Relaxed structures: amorphous SiO2/HfO2 with an oxide layer of 75% Na and 25% Zr

Each slab has the added oxide between SiO2 below and HfO2 above. Learned potentials melted, quenched and relaxed it. DFT then relaxed only its middle, for up to 12 steps.

A slab (Hf24Na6O103Si24Zr2), relaxed in r2SCAN:
159
Lattice="10.5 0 0 0 10.5 0 0 0 29" pbc="T T F"
O 5.676 0.878 5.466
O 5.989 3.707 5.599
O 4.788 8.552 5.682
O 7.83 5.786 5.874
O 5.156 6.067 6.229
Si 5.959 2.256 6.349
O -0.001 6.681 6.321
Si 5.198 10.013 6.286
Si 6.423 5.077 6.375
O 2.629 6.923 6.361
Si 4.192 7.309 6.588
O 2.158 2.069 6.743
O 1.403 4.589 6.738
Si 8.938 6.659 6.729
O 8.448 8.192 6.722
O 8.978 0.225 6.957
O 7.445 2.252 6.972
O 3.774 10.405 6.955
Si 1.363 6.176 7.061
O 10.113 2.678 7.264
O 6.44 9.789 7.307
O 4.737 2.256 7.449
Si 1.163 3.161 7.425
Si 3.377 1.341 7.539
Si 8.029 9.513 7.515
Si 8.837 1.728 7.569
O 6.666 4.734 7.969
O 3.608 4.944 8.244
O 8.926 6.031 8.239
O 4.245 7.67 8.186
O 1.363 6.406 8.689
O 6.693 7.176 8.81
Si 7.486 5.762 8.923
O 2.813 1.052 9.036
O 1.645 3.34 8.98
O 8.263 9.516 9.125
O 8.643 1.626 9.177
Si 5.213 7.354 9.427
Si 3.55 4.973 9.78
Si 2.523 2.392 9.951
Si 8.527 0.295 10.096
O 4.775 6.016 10.293
Si 1.178 6.551 10.314
O 3.74 3.36 10.416
O 7.801 5.124 10.422
Na 10.198 3.579 10.462
O 5.397 8.481 10.609
O 2.232 5.356 10.748
Na 3.028 9.539 10.819
O 9.918 0.109 10.892
O 7.25 0.74 10.955
O 10.133 6.063 10.966
O 1.506 7.933 10.952
O 1.486 1.939 11.069
Na 5.632 3.088 11.489
Si 8.61 6.015 11.599
O 7.635 7.328 11.661
Si 0.56 0.816 11.846
Si 6.26 8.143 11.983
O 4.862 0.836 12.125
Si 6.379 0.464 12.302
O 1.516 10.287 12.524
O 10.188 1.895 12.724
O 6.797 9.465 12.704
O 5.17 7.577 13.029
Na 0.646 8.332 13.027
O 8.674 5.444 13.118
O 7.12 1.346 13.451
Na 3.343 0.41 13.699
O 5.842 3.622 13.795
Si 6.936 2.554 14.464
Hf 10.313 2.285 14.624
O 8.457 3.16 14.594
Si 5.062 7.568 14.665
O 4.576 5.994 14.814
O 1.604 1.236 14.89
Si 5.284 4.564 15.06
Zr 8.852 5.234 15.187
O 10.363 6.612 15.151
Na 2.06 5.66 15.291
O 6.53 7.889 15.288
O 3.877 8.477 15.324
O 0.306 9.344 15.363
O 0.18 3.973 15.528
O 4.026 3.713 15.674
O 6.77 4.802 15.762
Si 0.955 0.191 15.928
O 6.511 2.145 15.951
O 10.201 1.235 16.424
Zr 10.302 7.857 16.709
O 8.492 6.662 16.861
O 1.953 10.207 17.139
O 1.827 7.453 17.187
Hf 6.934 8.218 17.223
O 8.789 4.098 17.413
O 1.788 4.741 17.427
O 5.09 7.265 17.37
Hf 3.563 8.578 17.409
O 8.74 9.284 17.366
O 5.434 9.751 17.356
Hf 6.795 3.293 17.59
Hf 3.543 3.569 17.62
Hf 0.234 3.299 17.734
O 5.267 4.679 17.662
O 2.052 2.245 17.997
O 4.916 2.228 18.262
O 7.378 1.562 18.513
O 10.347 6.945 18.695
Hf 8.68 5.731 18.843
Hf 8.848 0.207 18.858
Hf 5.525 0.46 18.903
Hf 1.731 6.126 18.91
Hf 1.62 0.554 19.002
O 10.311 1.711 18.965
Hf 5.181 6.087 19.019
O 7.063 7.005 18.954
O 3.429 7.26 19.158
O 3.534 10.06 19.243
O 7.096 4.431 19.419
O 0.054 4.498 19.373
O 3.469 4.648 19.42
O 0.139 9.727 19.396
O 7.099 9.712 19.453
O 1.802 0.445 21.051
O 5.302 0.448 21.052
O 8.795 0.45 21.053
O 1.803 5.695 21.051
O 5.301 5.698 21.05
O 8.794 5.699 21.051
O 1.807 3.169 21.243
O 5.307 3.171 21.248
O 8.806 3.173 21.248
O 1.808 8.419 21.244
O 5.308 8.422 21.249
O 8.805 8.424 21.248
Hf 0.057 4.285 21.535
Hf 3.556 4.287 21.535
Hf 7.055 4.289 21.538
Hf 0.057 9.536 21.535
Hf 3.558 9.536 21.536
Hf 7.055 9.539 21.54
Hf 1.807 1.7 22.635
Hf 5.306 1.701 22.638
Hf 8.806 1.703 22.637
Hf 1.807 6.949 22.633
Hf 5.307 6.949 22.637
Hf 8.806 6.952 22.636
O 0.053 0.406 23.005
O 3.557 0.406 23.008
O 7.052 0.41 23.012
O 0.053 5.656 23.003
O 3.556 5.655 23.006
O 7.051 5.659 23.01
O 0.059 2.848 23.061
O 3.554 2.848 23.062
O 7.058 2.851 23.064
O 0.059 8.097 23.061
O 3.556 8.097 23.062
O 7.058 8.1 23.064

A slab (Hf24Na6O103Si24Zr2), relaxed in r2SCAN:
159
Lattice="10.5 0 0 0 10.5 0 0 0 28" pbc="T T F"
O 1.223 1.496 5.122
O 0.797 4.043 5.115
O 8.543 4.627 5.091
O 10.306 6.548 5.113
O 3.434 2.932 5.407
O 5.775 4.204 5.352
O 0.224 9.252 5.451
Si 10.056 5 5.596
Si 1.808 2.898 5.731
Si 1.114 0.074 5.903
Si 7.151 4.893 5.915
O 6.842 6.506 5.947
O 2.092 7.518 5.943
Si 0.482 7.724 5.995
O 2.669 10.062 5.957
Si 4.738 3.371 6.309
O 4.549 8.046 6.253
Si 3.081 8.616 6.591
Si 5.918 7.465 6.884
O 5.706 2.26 7.079
O 10.038 4.964 7.227
O 0.391 0.531 7.272
O 1.788 3.089 7.369
O 7.397 4.171 7.362
O 6.677 8.809 7.366
O 8.363 1.619 7.457
O 4.088 4.281 7.505
O 0.072 7.45 7.571
Si 7.131 2.637 7.846
Si 9.507 0.617 8.079
Si 2.647 4.184 8.241
O 1.87 5.605 8.231
O 5.611 6.534 8.177
O 2.691 8.867 8.156
O 8.942 9.605 8.184
Si 0.286 5.98 8.251
Si 7.537 9.067 8.712
O 6.572 2.233 9.335
O 4.423 0.22 9.371
Na 0.365 8.887 9.49
Si 2.988 9.873 9.51
O 9.65 1.082 9.623
Si 6.363 6.508 9.627
O 7.525 7.694 9.583
O 1.681 0.158 9.745
O 10.269 6.091 9.735
O 6.92 10.184 9.694
O 2.907 3.745 9.764
Si 5.82 0.866 9.949
O 7.223 5.244 10.136
O 9.136 3.537 10.35
O 5.101 6.675 10.605
Si 9.92 2.17 10.777
O 3.1 8.752 10.754
O 0.976 2.447 10.96
Si 2.161 3.485 11.188
Si 8.18 4.516 11.239
Si 0.238 5.957 11.29
O 5.672 1.278 11.5
O 1.38 4.886 11.601
O 0.828 7.458 11.604
O 9.265 5.617 11.947
Si 2.329 8.128 12.021
O 9.334 1.812 12.231
Si 4.786 6.483 12.181
O 3.23 2.996 12.271
O 7.296 3.767 12.335
Zr 5.313 3.026 12.54
O 3.257 6.899 12.544
O 4.998 5.013 12.724
Na 8.82 7.922 12.699
O 5.817 7.549 12.856
O 2.091 9.066 13.293
O 9.426 10.028 13.39
Na 6.833 0.253 13.463
Si 9.658 1.11 13.658
O 0.678 1.122 14.233
O 5.42 2.165 14.276
Si 6.352 7.521 14.388
O 10.257 7.738 14.548
Na 2.511 2.365 14.573
O 7.611 6.498 14.598
Hf 0.643 9.534 14.598
O 7.108 8.914 14.665
O 8.657 1.713 14.801
Na 7.74 4.188 14.809
Na 2.894 7.292 15.228
O 5.149 7.152 15.406
Zr 8.69 7.897 15.768
O 9.409 9.81 16.209
Hf 5.255 2.082 16.308
O 3.893 3.604 16.264
O 1.517 9.219 16.363
O 7.135 2.816 16.646
O 3.836 0.767 16.709
Hf 8.526 1.225 16.809
O 6.747 0.318 17.057
O 7.023 5.24 17.096
O 3.537 6.197 17.335
Hf 5.658 6.621 17.299
O 7.172 7.969 17.316
O 9.826 7.428 17.409
O 0.04 1.139 17.491
O 0.183 4.257 17.72
Hf 0.284 9.468 17.892
Hf 3.55 4.174 18.122
O 5.03 2.672 18.381
Hf 7.099 3.871 18.47
Hf 6.776 9.479 18.534
Hf 3.477 0.977 18.62
O 8.634 2.477 18.59
Hf 10.465 6.021 18.625
O 4.983 8.03 18.643
O 2.269 2.673 18.662
Hf 0.167 2.591 18.784
O 1.276 7.878 18.828
O 5.239 5.13 19.037
Hf 3.12 7.295 18.953
O 8.716 9.97 18.97
O 1.821 10.408 19.098
O 8.704 5.151 19.215
O 1.982 5.399 19.188
O 5.144 10.489 19.22
O 3.488 1.276 20.772
O 6.993 1.276 20.772
O 10.481 1.28 20.777
O 3.497 6.531 20.777
O 6.992 6.529 20.781
O 10.491 6.532 20.786
O 3.492 4.003 20.963
O 6.991 4.001 20.972
O 10.488 4.005 20.975
O 6.991 9.248 20.973
O 3.487 9.251 20.971
O 10.486 9.251 20.978
Hf 1.742 5.121 21.262
Hf 5.242 5.12 21.26
Hf 8.739 5.121 21.267
Hf 1.737 10.368 21.261
Hf 5.24 10.365 21.255
Hf 8.737 10.368 21.261
Hf 3.489 2.533 22.354
Hf 6.988 2.529 22.358
Hf 10.487 2.533 22.362
Hf 3.49 7.782 22.364
Hf 6.989 7.781 22.368
Hf 10.489 7.784 22.371
O 1.737 1.241 22.728
O 5.24 1.237 22.724
O 8.735 1.238 22.735
O 1.748 6.49 22.736
O 5.24 6.487 22.737
O 8.738 6.489 22.743
O 1.742 3.681 22.784
O 5.236 3.679 22.784
O 8.737 3.68 22.792
O 1.738 8.933 22.792
O 5.239 8.93 22.788
O 8.737 8.932 22.796

A slab (Hf24Na6O103Si24Zr2), relaxed in r2SCAN:
159
Lattice="10.5 0 0 0 10.5 0 0 0 28" pbc="T T F"
O 5.078 5.465 5.111
O 4.267 8.167 5.057
O 4.216 2.88 5.185
O 3.462 0.288 5.3
O 9.48 2.924 5.497
O 6.843 3.628 5.549
O 1.594 2.156 5.579
Si 5.203 6.975 5.736
O 1.657 8.867 5.696
Si 5.261 3.991 5.811
O 6.788 7.422 5.839
Si 3.259 9.254 5.807
O 10.28 0.239 5.932
Si 3.172 1.799 5.856
O 8.656 5.58 6.02
Si 0.085 1.847 6.128
Si 8.335 3.964 6.124
O 9.494 8.159 6.068
Si 0.212 9.227 6.419
Si 8.275 7.118 6.5
O 4.516 6.729 7.176
O 4.916 3.97 7.423
O 3.715 9.208 7.378
O 3.427 1.845 7.467
O 0.013 2.103 7.73
O 8.313 3.641 7.705
O 0.502 9.185 8.038
O 8.092 7.309 8.12
Si 3.869 7.798 8.175
Si 4.4 2.756 8.396
Si 9.313 2.744 8.598
O 2.362 7.375 8.603
O 5.733 1.923 8.791
O 8.338 1.466 9.021
Si 1.054 8.144 9.159
O 10.412 7.011 9.402
O 4.856 7.927 9.441
Si 6.873 1.167 9.615
O 3.638 3.478 9.575
Si 8.821 7.342 9.584
O 6.527 10.086 9.605
O 9.712 3.414 10.013
O 8.857 8.863 10.212
Na 4.958 5.565 10.276
Si 5.569 9.043 10.426
O 1.543 8.949 10.468
O 8.033 6.355 10.593
O 4.331 9.991 10.921
O 6.76 1.844 11.118
O 1.533 2.862 11.077
Si 3.062 3.437 11.134
Si 0.062 3.379 11.446
O 6.318 8.216 11.538
Na 7.65 4.051 11.595
O 3.914 2.167 11.745
O 3.32 4.852 11.727
Si 8.875 9.246 11.785
Si 1.444 9.398 12.021
Si 3.973 0.592 12.063
O 10.48 4.825 12.093
Si 7.37 6.73 12.141
O 6.001 5.868 12.248
O 10.365 9.726 12.257
O 7.901 10.421 12.299
O 2.405 0.194 12.399
O 9.848 2.315 12.501
Si 6.821 1.079 12.571
Na 3.873 6.769 12.619
O 8.473 7.947 12.646
O 5.346 0.549 13.017
O 1.926 8.272 13.06
O 8.202 5.653 13.239
O 7.503 2.106 13.631
Si 9.139 2.06 13.989
Zr 10.046 5.313 14.02
Na 6.185 4.876 14.363
O 1.583 4.951 14.368
Na 9.092 8.975 14.516
O 9.557 0.706 14.744
Na 1.939 1.753 14.809
O 9.488 3.427 14.848
O 4.045 4.011 14.976
O 3.487 6.8 14.975
O 10.122 7.056 15.007
Si 2.96 5.213 15.099
Zr 2.207 8.638 15.079
O 3.328 10.193 15.073
O 0.679 9.283 16.3
O 5.522 1.728 16.676
O 0.378 1.897 16.749
O 8.262 5.299 16.72
O 5.549 8.734 16.71
O 3.046 1.827 16.805
O 0.243 5.186 16.81
O 2.9 5.226 16.779
O 5.509 5.317 16.779
O 8.526 8.824 16.754
O 8.311 1.826 16.859
Hf 4.339 0.043 16.96
Hf 9.636 0.208 16.952
Hf 4.387 3.447 17.025
Hf 9.554 6.916 16.957
O 3.05 8.567 16.976
Hf 9.597 3.513 17.136
Hf 4.448 7.024 17.213
Hf 7.026 8.811 18.241
Hf 6.914 1.738 18.293
Hf 1.711 1.839 18.317
Hf 6.956 5.278 18.299
O 0.586 7.176 18.298
Hf 1.626 5.283 18.358
Hf 1.635 8.911 18.358
O 0.504 0.077 18.524
O 5.843 3.504 18.484
O 5.821 10.495 18.477
O 0.549 3.53 18.648
O 5.88 7.065 18.61
O 3.097 0.033 18.677
O 8.354 0.036 18.702
O 3.108 3.569 18.722
O 8.367 7.022 18.718
O 8.351 3.592 18.761
O 3.132 6.881 18.799
O 1.96 1.786 20.416
O 7.209 1.783 20.417
O 1.96 5.284 20.418
O 7.207 5.285 20.418
O 1.959 8.785 20.416
O 7.21 8.781 20.416
O 4.487 1.785 20.617
O 9.74 1.782 20.616
O 4.487 5.288 20.617
O 9.737 5.279 20.617
O 4.488 8.786 20.615
O 9.738 8.783 20.614
Hf 3.377 0.034 20.901
Hf 8.628 0.033 20.901
Hf 3.377 3.536 20.901
Hf 8.627 3.531 20.902
Hf 3.376 7.037 20.902
Hf 8.627 7.032 20.901
Hf 0.716 1.781 22.004
Hf 5.962 1.783 22.004
Hf 0.713 5.28 22.004
Hf 5.962 5.285 22.005
Hf 0.712 8.781 22.003
Hf 5.965 8.783 22.003
O 2.011 0.033 22.374
O 4.819 0.034 22.428
O 7.26 0.036 22.373
O 10.07 0.031 22.428
O 2.011 3.532 22.374
O 4.817 3.537 22.429
O 7.257 3.533 22.373
O 10.07 3.53 22.429
O 2.011 7.035 22.375
O 4.82 7.037 22.428
O 7.261 7.036 22.376
O 10.07 7.031 22.426

A slab (Hf24Na6O103Si24Zr2), relaxed in r2SCAN:
159
Lattice="10.5 0 0 0 10.5 0 0 0 29" pbc="T T F"
O 6.141 0.869 5.46
O 5.346 5.989 5.639
O 4.824 8.987 5.581
O 8.602 1.873 5.747
O 6.362 3.542 5.687
O 3.577 0.885 6.081
Si 7.016 2.098 6.087
Si 4.957 0.007 6.189
O 0.947 1.643 6.221
O 10.083 3.88 6.21
Si 5.143 7.518 6.248
O 1.465 5.712 6.315
O 9.335 6.486 6.271
Si 9.977 2.309 6.556
Si 5.979 4.816 6.617
O 6.708 7.78 6.729
Si 10.425 5.354 6.767
Si 2.174 0.802 6.901
O 1.809 9.721 6.873
Si 7.979 6.825 7.147
O 3.753 7.246 7.112
O 7.331 5.355 7.336
Si 2.366 6.455 7.466
O 6.782 2.084 7.7
O 5.356 10.391 7.786
O 5.014 4.557 7.897
O 1.222 7.476 8.011
O 9.706 1.882 8.103
Si 1.21 9.049 8.221
O 10.347 5.186 8.382
O 2.41 1.189 8.498
O 8.545 7.534 8.467
O 10.334 9.829 8.496
Si 6.513 0.741 8.557
O 2.702 5.34 8.593
O 7.905 10.429 8.576
Si 9.359 0.531 8.937
Si 4.13 4.897 9.214
O 2.283 9.291 9.414
Si 2.445 0.332 9.899
Si 10.393 5.267 9.987
O 6.175 1.101 10.12
O 3.993 3.552 10.086
Si 8.558 7.44 10.095
Na 7.423 4.057 10.22
O 4.757 6.051 10.186
O 8.905 5.811 10.366
O 9.985 8.228 10.446
O 9.27 0.855 10.519
O 3.82 0.312 10.704
O 0.098 3.805 10.656
O 0.996 6.182 10.721
O 7.273 7.953 10.795
O 1.259 0.647 10.917
Na 3.711 8.246 10.947
Si 5.159 0.866 11.425
Na 7.762 9.887 11.522
Si 0.499 7.532 11.563
Si 10.375 0.736 11.739
Si 3.803 3.458 11.716
Si 5.28 5.914 11.83
O 6.596 5.071 11.947
O 2.294 2.979 11.978
O 4.839 2.28 12.145
Si 0.748 3.432 12.111
O 1.77 8.244 12.142
O 4.025 4.901 12.395
O 10.381 2.127 12.542
O 5.725 10.292 12.465
O 5.042 7.313 12.595
O 9.858 7.188 12.686
O 9.856 10.114 12.749
O 0.603 4.458 13.331
Na 8.178 5.793 13.285
Na 2.781 6.795 13.686
Zr 5.809 8.847 14.048
Zr 9.643 8.595 14.087
O 7.701 8.205 14.162
O 0.576 7.45 14.903
O 4.336 7.964 15.148
Hf 0.463 3.75 15.215
O 0.526 1.743 15.283
O 6.027 10.067 15.576
O 9.384 4.6 15.913
O 10.119 9.747 16.003
Si 0.705 0.464 16.203
O 2.09 10.054 16.18
O 1.856 4.387 16.304
Hf 1.226 8.002 16.607
Si 4.287 7.586 16.733
O 2.82 6.87 16.955
O 5.369 6.515 17.117
Hf 5.925 10.495 17.513
O 4.214 8.994 17.632
O 7.389 1.272 17.731
O 0.266 6.625 17.69
O 0.851 0.988 17.774
Hf 9.272 5.13 17.849
O 4.212 1.22 17.89
O 7.775 6.447 17.9
Na 9.059 10.277 18.144
O 4.179 4.262 18.179
Hf 2.728 10.351 18.182
O 7.786 3.895 18.341
Hf 2.272 4.904 18.261
Hf 6.06 5.148 18.441
O 0.257 3.859 18.506
O 1.462 8.841 18.535
O 6.877 9.11 18.49
Hf 0.701 2.184 19.517
Hf 7.452 2.217 19.487
Hf 4.239 2.523 19.537
Hf 7.683 7.659 19.514
O 2.383 3.366 19.636
Hf 0.433 7.468 19.632
O 9.385 8.71 19.622
O 5.893 3.559 19.85
O 2.071 6.161 19.824
O 2.365 0.845 19.923
O 5.823 1.012 19.939
O 9.35 1.412 19.897
O 9.386 6.098 19.941
O 6.065 6.324 19.968
O 0.609 2.173 21.636
O 4.103 2.176 21.634
O 7.611 2.173 21.633
O 0.608 7.423 21.631
O 4.103 7.425 21.631
O 7.611 7.423 21.628
O 0.614 4.895 21.826
O 4.111 4.899 21.826
O 7.613 4.897 21.82
O 0.612 10.146 21.825
O 7.612 10.148 21.826
O 4.111 10.15 21.825
Hf 2.361 0.767 22.118
Hf 5.862 0.765 22.117
Hf 9.363 0.765 22.118
Hf 2.361 6.016 22.117
Hf 5.863 6.015 22.112
Hf 9.364 6.014 22.113
Hf 0.612 3.43 23.22
Hf 4.111 3.433 23.217
Hf 7.613 3.431 23.213
Hf 0.611 8.678 23.215
Hf 4.11 8.682 23.215
Hf 7.612 8.677 23.213
O 2.36 2.14 23.59
O 5.861 2.14 23.585
O 9.362 2.138 23.588
O 2.364 4.582 23.647
O 5.864 4.581 23.64
O 9.361 4.58 23.642
O 2.359 7.389 23.586
O 5.861 7.389 23.58
O 9.361 7.386 23.583
O 2.362 9.831 23.644
O 5.861 9.829 23.643
O 9.362 9.828 23.645

A slab (Hf24Na6O103Si24Zr2), relaxed in r2SCAN:
159
Lattice="10.5 0 0 0 10.5 0 0 0 28" pbc="T T F"
O 1.266 4.502 5.027
O 0.423 7.21 5.136
O 9.204 5.132 5.204
O 2.024 1.841 5.353
O 6.231 4.824 5.392
O 1.295 9.807 5.421
O 7.524 7.031 5.461
O 6.347 9.361 5.542
Si 0.225 5.643 5.592
O 9.134 9.117 5.576
O 3.734 3.728 5.736
Si 7.704 5.474 5.799
Si 2.143 3.384 5.856
Si 0.193 8.676 5.861
O 3.873 10.435 5.944
Si 7.675 8.526 6.023
Si 2.305 0.413 6.086
Si 4.957 4.532 6.421
Si 5.14 9.681 6.618
O 4.251 5.845 7.059
O 0.579 5.734 7.186
O 7.866 5.01 7.347
O 1.551 3.405 7.398
O 4.654 8.32 7.357
O 0.396 8.59 7.452
O 5.615 3.677 7.638
O 7.579 8.41 7.648
O 2.048 0.667 7.67
O 5.914 10.472 7.819
O 7.849 2.363 8.087
Si 4.088 7.032 8.147
Si 7.139 3.821 8.167
Si 1.022 4.642 8.31
O 2.556 7.418 8.497
Si 7.001 9.549 8.642
Si 1.189 8.236 8.8
O 8.284 10.466 9.004
Si 1.367 0.725 9.135
Si 8.694 1.491 9.222
O 10.363 1.469 9.175
O 2.062 5.2 9.42
O 10.301 4.615 9.461
O 4.748 6.649 9.567
O 1.245 9.657 9.61
O 7.119 4.286 9.681
O 0.413 7.257 9.886
O 6.453 8.831 9.934
O 2.427 1.471 10.083
Si 0.746 5.737 10.306
O 8.245 1.937 10.726
O 7.643 6.567 10.931
Si 7.072 5.068 11.065
Si 4.698 6.471 11.19
Si 7.005 8.076 11.283
Na 10.422 3.108 11.529
O 2.744 3.542 11.598
O 5.528 5.117 11.569
Si 2.574 1.895 11.676
O 3.232 6.223 11.796
O 0.856 5.34 11.859
O 5.513 7.67 11.923
O 7.864 4.116 12.111
O 8.039 8.941 12.064
Na 10.017 10.2 12.07
Si 7.755 2.486 12.213
O 3.91 1.333 12.415
O 1.238 1.494 12.413
Si 2.42 4.917 12.392
O 6.362 1.972 12.794
O 9.059 2.118 13.087
Si 5.035 1.354 13.611
O 2.522 4.754 13.945
Na 7.492 9.545 14.035
O 5.384 10.355 14.111
O 9.515 10.42 14.319
Na 2.159 2.48 14.534
Si 9.278 1.545 14.618
Na 4.659 5.4 14.647
O 4.479 2.188 14.901
Na 0.977 5.605 15.235
O 0.134 2.062 15.315
O 7.897 1.827 15.37
O 4.176 7.54 15.581
O 0.817 7.799 15.775
Zr 5.102 9.278 15.846
O 6.963 8.367 15.94
Zr 10.446 9.537 15.879
O 3.695 10.488 16.736
O 1.256 0.009 16.947
Hf 4.303 1.92 17.028
O 2.367 2.671 17.091
O 5.97 3.147 17.098
O 6.093 0.533 17.163
O 5.894 5.896 17.241
O 9.291 0.56 17.251
O 9.321 3.213 17.278
O 2.256 5.645 17.259
O 9.32 6.022 17.34
O 9.413 8.484 17.289
Hf 0.454 1.991 17.44
Hf 7.64 2.012 17.416
Hf 3.989 6.86 17.464
Hf 7.574 7.248 17.525
Hf 0.648 7.226 17.817
O 5.2 8.442 17.942
O 2.572 8.137 18.08
Hf 2.272 10.001 18.687
O 4.154 3.282 18.783
Hf 2.409 4.328 18.822
Hf 5.89 4.487 18.767
Hf 9.312 4.583 18.809
O 0.624 3.419 18.943
Hf 9.314 9.843 18.889
Hf 5.95 10 18.904
O 7.591 3.41 19.034
O 7.585 8.695 18.957
O 0.522 8.746 19.155
O 4.083 0.481 19.252
O 7.63 0.747 19.279
O 0.619 0.783 19.251
O 4.094 5.814 19.269
O 0.581 5.893 19.325
O 7.561 5.942 19.268
O 2.346 4.763 20.945
O 5.85 4.755 20.948
O 9.346 4.758 20.945
O 2.341 10.009 20.945
O 5.848 10.006 20.95
O 9.338 10.009 20.948
O 2.347 2.034 21.146
O 9.345 2.034 21.149
O 2.345 7.286 21.13
O 5.843 7.28 21.138
O 9.342 7.283 21.135
O 5.847 2.03 21.153
Hf 0.594 0.919 21.434
Hf 4.094 0.919 21.441
Hf 7.595 0.916 21.441
Hf 0.593 6.168 21.423
Hf 4.092 6.166 21.428
Hf 7.594 6.164 21.428
Hf 2.347 3.505 22.531
Hf 5.848 3.502 22.535
Hf 9.348 3.505 22.533
Hf 2.343 8.75 22.524
Hf 5.845 8.747 22.528
Hf 9.343 8.748 22.527
O 0.596 4.794 22.896
O 4.094 4.793 22.9
O 7.598 4.792 22.903
O 0.589 10.039 22.899
O 4.089 10.037 22.903
O 7.592 10.036 22.908
O 0.598 2.353 22.962
O 4.096 2.353 22.967
O 7.598 2.351 22.969
O 0.594 7.598 22.95
O 4.091 7.598 22.954
O 7.593 7.596 22.955

A slab (Hf24Na6O103Si24Zr2), relaxed in r2SCAN:
159
Lattice="10.5 0 0 0 10.5 0 0 0 29" pbc="T T F"
O 4.432 2.27 5.46
O 1.666 3.479 5.576
O 6.175 0.134 5.745
O 9.395 3.806 5.804
O 7.003 2.709 5.877
O 8.606 9.774 6.128
Si 5.783 1.675 6.187
Si 3.135 2.977 6.193
O 7.207 5.324 6.42
O 6.801 7.912 6.402
Si 0.353 3.848 6.528
Si 7.929 3.869 6.53
O 0.163 8.031 6.451
Si 7.053 9.508 6.571
O 0.58 0.2 6.685
O 3.737 4.37 6.758
O 2.503 6.864 6.904
Si 10.016 9.482 6.868
O 0.433 5.36 7.145
O 2.725 1.775 7.198
Si 6.63 6.561 7.306
Si 0.928 6.899 7.357
Si 3.577 5.791 7.503
O 5.041 6.431 7.595
Si 1.262 1.297 7.688
O 0.365 2.667 7.675
O 5.627 1.62 7.821
O 8.175 3.65 8.117
O 6.676 9.743 8.144
O 9.646 9.429 8.436
O 7.392 6.573 8.751
Si 6.426 0.661 8.879
O 2.892 5.455 8.935
O 0.65 7.372 8.913
O 1.536 0.612 9.116
O 7.923 1.244 9.142
Si 7.982 2.838 9.458
Si 10.181 8.499 9.648
O 4.078 3.256 10.086
O 5.553 0.841 10.224
O 6.598 3.254 10.171
Si 3.287 4.676 10.325
Si 7.791 6.686 10.336
O 8.906 7.873 10.419
O 9.17 2.996 10.52
Si 1.444 0.24 10.668
O 0.251 9.604 10.72
Si 5.311 2.431 10.751
O 1.907 4.184 11.005
O 8.558 5.428 11.021
O 4.166 5.708 11.213
O 6.468 7.06 11.177
O 2.791 10.092 11.214
O 0.936 1.607 11.436
Na 9.203 0.771 11.499
Si 8.927 4.033 11.786
Si 5.091 6.771 12.04
Si 1.274 3.124 12.071
O 4.447 8.271 12.205
O 5.239 2.264 12.319
O 10.403 3.955 12.498
O 1.819 7.906 12.537
Si 2.937 8.983 12.495
Na 6.111 9.928 12.582
O 7.817 3.516 12.77
O 8.015 0.744 13.313
O 2.188 2.875 13.338
Na 0.624 6.357 13.395
O 5.467 6.166 13.479
O 3.088 10.047 13.728
Zr 3.733 1.556 14.034
Hf 6.679 2.396 14.061
O 5.49 0.729 14.335
O 4.826 3.361 14.572
Si 8.316 0.041 14.756
O 9.225 6.204 14.908
O 7.639 9.04 14.861
O 9.855 10.044 15.075
Hf 5.25 5.24 15.198
O 7.1 3.994 15.316
O 3.261 5.905 15.517
Na 1.612 10.001 15.535
O 0.964 7.615 15.618
O 7.638 1.262 15.708
Na 1.983 3.756 15.656
Hf 9.381 8.071 15.669
Na 5.46 9.374 15.704
O 3.094 1.62 15.857
Zr 8.828 4.597 16.106
O 10.304 3.229 16.299
Si 2.099 6.717 16.371
O 6.282 6.351 16.486
O 1.434 5.605 17.336
O 2.87 7.818 17.321
O 8.622 8.53 17.428
O 5.357 0.257 17.582
O 5.341 2.887 17.613
O 8.845 5.94 17.61
O 1.638 0.586 17.671
Hf 7.023 1.79 17.729
Hf 3.718 1.793 17.775
O 9.029 0.841 17.859
Hf 0.188 2.055 17.949
O 8.131 3.46 18.012
Hf 7.176 7.194 18.11
O 2.301 3.158 18.235
O 5.238 7.905 18.351
Si 3.701 7.54 18.689
Hf 1.652 4.863 19.199
O 0.187 8.841 19.172
Hf 8.995 9.864 19.223
O 0.026 3.545 19.277
Hf 8.924 4.849 19.342
Hf 5.418 9.854 19.365
Hf 1.711 10.015 19.36
O 3.338 6.186 19.486
O 7.215 8.86 19.461
O 3.659 0.864 19.647
O 6.965 0.933 19.612
O 3.431 8.84 19.619
O 7.278 6.056 19.716
O 0.158 0.871 19.799
O 0.068 6.014 19.779
O 1.845 4.939 21.398
O 5.344 4.942 21.396
O 8.854 4.941 21.397
O 1.846 10.19 21.397
O 5.348 10.194 21.396
O 8.854 10.189 21.397
O 1.846 2.218 21.593
O 5.343 2.221 21.59
O 8.843 2.218 21.595
O 1.842 7.468 21.596
O 5.342 7.469 21.593
O 8.84 7.467 21.595
Hf 0.094 1.105 21.88
Hf 3.594 1.106 21.88
Hf 7.092 1.108 21.881
Hf 0.092 6.355 21.883
Hf 3.591 6.357 21.882
Hf 7.091 6.356 21.883
Hf 1.845 3.691 22.982
Hf 5.343 3.692 22.98
Hf 8.847 3.691 22.981
Hf 1.843 8.942 22.982
Hf 5.343 8.943 22.982
Hf 8.844 8.941 22.982
O 0.095 2.545 23.404
O 3.595 2.546 23.406
O 7.091 2.547 23.406
O 0.096 4.986 23.357
O 3.593 4.987 23.355
O 7.094 4.986 23.352
O 0.091 7.795 23.407
O 3.594 7.797 23.407
O 7.089 7.795 23.41
O 0.095 10.235 23.355
O 3.593 10.237 23.353
O 7.095 10.236 23.351
